Relaxed crystal structures

Bi12NiO20 (I23), relaxed in r2SCAN:
{"group": "I23", "cell": {"a": 10.177}, "sites": [["Bi", "24f", 0.0159, 0.1763, 0.3179], ["Ni", "2a", 0, 0, 0], ["O", "8c", 0.1957, 0.1957, 0.1957], ["O", "8c", 0.3971, 0.3971, 0.3971], ["O", "24f", 0.0122, 0.3672, 0.7485]]}
